Relaxed point defects in Ni2InSbO6 (R3)

Each is one defect in a periodic cell, named by the atoms that it adds and removes. Nearby atoms may have rearranged, and its site needn't be the most stable one. Unless it was free, the lattice is the bulk crystal's, which may come from another functional.

One O vacancy (In8Ni16O47Sb8), relaxed in r2SCAN:
79
Lattice="5.2173 9.0366 0 0 -18.0732 0 0 6.0244 -9.3606" pbc="T T T"
Ni 0.003 -12.042 -9.337
Ni 2.599 1.501 -9.325
Ni 2.604 10.503 -9.315
Sb 2.603 -1.51 -8.905
Sb 5.206 3.01 -8.898
Sb 5.207 12.044 -8.91
Sb 2.681 7.396 -8.759
O 0.763 -10.646 -7.996
O 0.952 -7.475 -7.979
O 3.456 -6.11 -7.999
O 0.726 -4.416 -7.985
O 3.554 -2.986 -8
O 0.817 -1.639 -8.002
O 3.371 0.064 -7.988
O 0.966 1.551 -7.988
O 3.444 2.915 -7.988
O 0.797 4.576 -7.993
O 3.401 9.171 -7.983
Ni 2.613 -4.52 -7.057
Ni 5.205 -0.003 -7.064
Ni 5.197 9.045 -7.069
Ni 2.56 4.463 -7.026
In 5.204 -2.995 -6.453
In 2.612 -7.537 -6.44
In 0.059 -3.017 -6.386
In 2.603 1.483 -6.427
O 1.514 -9.119 -5.577
O 1.798 -5.793 -5.578
O 4.148 -4.594 -5.563
O 1.952 -3.17 -5.564
O 4.386 -1.274 -5.563
O 1.51 -0.095 -5.579
O 4.518 1.357 -5.572
O 1.793 3.232 -5.562
O 4.121 4.454 -5.603
O 1.921 5.85 -5.6
O 4.38 7.743 -5.604
O 4.526 10.389 -5.557
Ni 2.602 -10.549 -4.655
Ni 0.008 -6.026 -4.652
Ni 0.008 -15.068 -4.616
Ni 2.618 -1.505 -4.634
Sb 0 -9.035 -4.221
Sb 2.632 -4.532 -4.21
Sb 0.001 -0.002 -4.221
Sb 2.613 4.514 -4.209
O 0.87 -13.673 -3.286
O 0.972 -10.509 -3.31
O 3.461 -9.157 -3.321
O 0.801 -7.46 -3.333
O 3.602 -5.985 -3.292
O 0.862 -4.632 -3.324
O 3.399 -2.952 -3.299
O 0.959 -1.49 -3.341
O 3.464 -0.113 -3.316
O 0.791 1.564 -3.302
O 3.583 3.055 -3.314
O 3.396 6.093 -3.325
Ni 0 -12.055 -2.371
Ni 2.618 -7.528 -2.384
Ni 0.002 -3.024 -2.382
Ni 2.618 1.487 -2.315
In 2.614 -10.554 -1.758
In 2.589 -1.514 -1.767
In 5.211 3.006 -1.756
In 0.059 -15.085 -1.698
O 1.511 -12.119 -0.881
O 1.786 -8.815 -0.898
O 4.112 -7.61 -0.901
O 1.908 -6.183 -0.887
O 4.398 -4.3 -0.884
O 1.513 -3.103 -0.898
O 4.497 -1.647 -0.862
O 1.771 0.197 -0.916
O 4.166 1.404 -0.941
O 4.386 4.746 -0.901
O 4.528 7.375 -0.903
O 1.948 2.776 -0.805
Ni 0.019 -9.025 -0.012
